Relaxed crystal structures

LaOs4B4 (P42/n), relaxed in PBE:
{"group": "P4_2/n", "origin": 2, "cell": {"a": 7.664, "c": 4}, "sites": [["La", "2b", 0.25, 0.25, 0.75], ["Os", "8g", 0.6048, 0.1439, 0.14], ["B", "8g", 0.5854, 0.0308, 0.6404]]}

LaB2C2 (P4/mbm), relaxed in PBE:
{"group": "P4/mbm", "cell": {"a": 5.402, "c": 3.984}, "sites": [["La", "2a", 0, 0, 0], ["B", "4h", 0.362, 0.862, 0.5], ["C", "4h", 0.1609, 0.6609, 0.5]]}

LaIr4B4 (P42/n), relaxed in PBE:
{"group": "P4_2/n", "origin": 2, "cell": {"a": 7.741, "c": 3.979}, "sites": [["La", "2b", 0.25, 0.25, 0.75], ["Ir", "8g", 0.5912, 0.1406, 0.1432], ["B", "8g", 0.5914, 0.0297, 0.6434]]}

LaRe4B4 (P42/n), relaxed in PBE:
{"group": "P4_2/n", "origin": 2, "cell": {"a": 7.524, "c": 4.236}, "sites": [["La", "2b", 0.25, 0.25, 0.75], ["Re", "8g", 0.6179, 0.1255, 0.1168], ["B", "8g", 0.5792, 0.0585, 0.6208]]}

LaTa4B4 (Immm), relaxed in PBE:
{"group": "Immm", "cell": {"a": 3.286, "b": 3.156, "c": 23.897}, "sites": [["La", "2a", 0, 0, 0], ["Ta", "4i", 0, 0, 0.3942], ["Ta", "4j", 0.5, 0, 0.2112], ["B", "4i", 0, 0, 0.1372], ["B", "4j", 0.5, 0, 0.3204]]}

LaB4 (P4/mbm), relaxed in PBE:
{"group": "P4/mbm", "cell": {"a": 7.31, "c": 4.184}, "sites": [["La", "4g", 0.3163, 0.8163, 0], ["B", "4e", 0, 0, 0.206], ["B", "4h", 0.0885, 0.5885, 0.5], ["B", "8j", 0.1734, 0.0389, 0.5]]}

LaTa4B4C (Pmmn), relaxed in PBE:
{"group": "Pmmn", "origin": 2, "cell": {"a": 3.261, "b": 3.145, "c": 25.42}, "sites": [["La", "2b", 0.25, 0.75, 0.4267], ["Ta", "2b", 0.25, 0.75, 0.0359], ["Ta", "2a", 0.25, 0.25, 0.1385], ["Ta", "2b", 0.25, 0.75, 0.2413], ["Ta", "2b", 0.25, 0.75, 0.6799], ["B", "2b", 0.25, 0.75, 0.9346], ["B", "2a", 0.25, 0.25, 0.8966], ["B", "2a", 0.25, 0.25, 0.8255], ["B", "2b", 0.25, 0.75, 0.7855], ["C", "2b", 0.25, 0.75, 0.3272]]}

LaTa5B4C2 (Pmmm), no spin, relaxed in PBE:
{"group": "Pmmm", "cell": {"a": 3.218, "b": 3.124, "c": 14.978}, "sites": [["Ta", "1a", 0, 0, 0], ["B", "2t", 0.5, 0.5, 0.0609], ["B", "2s", 0.5, 0, 0.1276], ["Ta", "2r", 0, 0.5, 0.1757], ["Ta", "2s", 0.5, 0, 0.3109], ["C", "2r", 0, 0.5, 0.3236], ["La", "1g", 0, 0.5, 0.5]]}

LaWOs3B4 (Pc), relaxed in PBE:
{"group": "Pn", "cell": {"a": 7.766, "b": 4.074, "c": 7.571, "beta": 89.84}, "sites": [["La", "2a", 0.25, 0.7145, 0.25], ["W", "2a", 0.1526, 0.1307, 0.6149], ["Os", "2a", 0.3656, 0.1297, 0.904], ["Os", "2a", 0.1149, 0.6253, 0.8553], ["Os", "2a", 0.4041, 0.6365, 0.6408], ["B", "2a", 0.0345, 0.6302, 0.5855], ["B", "2a", 0.4648, 0.6357, 0.9215], ["B", "2a", 0.0888, 0.1316, 0.955], ["B", "2a", 0.4198, 0.1404, 0.5184]]}

LaOs5B4 (P2/m), relaxed in PBE:
{"group": "P2/m", "cell": {"a": 5.707, "b": 3.008, "c": 7.604, "beta": 102.4}, "sites": [["La", "1a", 0, 0, 0], ["Os", "1e", 0.5, 0.5, 0], ["Os", "2n", 0.3472, 0.5, 0.3383], ["Os", "2n", 0.8225, 0.5, 0.3489], ["B", "2m", 0.543, 0, 0.2119], ["B", "2m", 0.1162, 0, 0.419]]}
